Relaxed structures from a DFT study of gaseous HfCp(NMe2)3; name: (cyclopentadienyl)tris(dimethylamido)hafnium

They can include metastable forms and fragments. An ion may have rearranged or come apart. Learned potentials proposed many of the starting structures.

The cation of HfCp(NMe2)3 (11 C, 23 H, 1 Hf and 3 N atoms, charge +1, doublet), relaxed in ωB97X-D3(BJ):
38
pbc="F F F"
Hf 0.192 0.286 -0.087
C 1.898 -0.183 -1.878
C 1 0.804 -2.378
C 1.156 1.975 -1.599
C 2.146 1.71 -0.609
C 2.614 0.385 -0.797
H 2.044 -1.182 -2.289
H 0.33 0.685 -3.231
H 0.617 2.913 -1.731
H 2.498 2.417 0.143
H 3.38 -0.116 -0.204
C -0.195 -0.654 2.493
N 0.889 0.007 1.771
C 2.059 0.222 2.599
H 0.098 -1.66 2.843
H -0.534 -0.069 3.366
H -1.087 -0.787 1.843
H 2.843 0.741 2.033
H 1.813 0.838 3.482
H 2.474 -0.735 2.965
C 0.251 -2.962 -0.124
N -0.385 -1.803 -0.699
C -1.381 -2.082 -1.701
H 1.083 -2.664 0.528
H -0.491 -3.528 0.47
H 0.614 -3.639 -0.918
H -2.157 -2.75 -1.285
H -1.853 -1.158 -2.056
H -0.917 -2.614 -2.552
C -2.252 1.787 1.157
N -1.6 1.238 -0.026
C -2.315 1.611 -1.239
H -3.266 1.366 1.289
H -1.671 1.575 2.065
H -2.354 2.884 1.077
H -1.806 1.23 -2.139
H -2.393 2.709 -1.344
H -3.342 1.203 -1.24
